Relaxed surfaces of ScB12 (Fm-3m)

Miller indices refer to the conventional cell with roughly a = 7.4 Å. A slab's termination, or an adsorbate's site, needn't be the most stable one. Unless it was free, the lattice is the bulk crystal's, which may come from another functional.

A (100) slab (24 B and 2 Sc atoms), relaxed in RPBE with the first 13 atoms held:
26
Lattice="5.2718 0 0 0 5.2718 0 0 0 21.0932" pbc="T T F"
B 2.353 1.078 6.1
B 1.078 2.353 6.1
B 4.682 2.56 6.387
B 2.56 4.682 6.387
Sc 0.042 0.042 6.493
B 3.558 1.713 7.338
B 1.713 3.558 7.338
B 3.638 3.638 7.278
B 1.803 1.803 7.582
B 0.893 0.893 8.665
B 4.379 0.893 8.665
B 0.893 4.379 8.665
B 4.379 4.379 8.665
Sc 2.674 2.674 9.635
B 5.183 1.81 9.926
B 1.81 5.183 9.926
B 5.208 3.537 9.968
B 3.537 5.208 9.968
B 1.096 1.096 11.052
B 4.288 4.288 11.312
B 4.668 0.701 11.371
B 0.701 4.668 11.371
B 2.116 2.116 11.997
B 3.735 1.749 12.155
B 1.749 3.735 12.155
B 3.282 3.282 12.328

A (210) slab (60 B and 5 Sc atoms), relaxed in RPBE with the first 38 atoms held:
65
Lattice="7.4554 0 0 -3.7277 8.3354 0 0 0 23.2354" pbc="T T F"
B 3.728 3.013 6.121
B 3.728 4.627 6.136
B 3.728 6.173 6.271
B 2.224 0.345 6.556
B 5.231 0.344 6.558
B 2.491 2.023 6.665
B 4.965 2.024 6.667
B -2.706 7.515 6.78
B 2.706 7.515 6.781
B 3.728 0.69 7.254
B 0 3.546 7.601
Sc -0.001 6.759 7.596
B -2.512 5.748 7.744
B 2.512 5.748 7.744
B 0.001 0.116 7.931
B 1.45 2.737 7.851
B 6.006 2.737 7.853
B 0 1.786 8.267
B -1.315 4.538 8.301
B 1.316 4.537 8.3
B -2.487 7.279 8.53
B 2.488 7.279 8.531
B 3.728 0.564 8.97
Sc 3.728 3.334 8.996
B 3.728 6.104 9.022
B -1.262 7.771 9.534
B 1.262 7.771 9.534
B 1.262 2.205 9.561
B 6.193 2.205 9.561
B 0 5.028 9.561
B 2.465 1.129 10.099
B 4.99 1.129 10.099
B -1.262 3.899 10.125
B 1.262 3.899 10.125
B 0 6.642 10.099
B 3.728 5.566 10.637
Sc 0 0 10.663
B 0 2.77 10.69
B 3.727 1.769 11.191
B 2.423 4.505 11.215
B 5.031 4.504 11.214
B -1.274 7.263 11.202
B 1.274 7.264 11.201
B -2.51 6.23 11.705
B 2.511 6.231 11.703
B 3.727 3.413 11.751
B 2.59 0.574 11.892
B 4.865 0.574 11.891
Sc -0.001 4.955 12.1
B 0 2.346 12.385
B 0.001 7.601 12.445
B 1.362 1.146 13.033
B 6.092 1.146 13.033
B 2.546 4.039 13.005
B 4.908 4.039 13.004
B 3.727 6.808 13.004
B 1.468 2.771 13.217
B 5.987 2.77 13.216
B -0.001 0.174 13.319
B -2.253 5.861 13.463
B 2.251 5.862 13.461
Sc 3.728 1.723 13.668
B 3.727 5.154 13.817
B -0.765 6.476 13.926
B 0.762 6.48 13.922
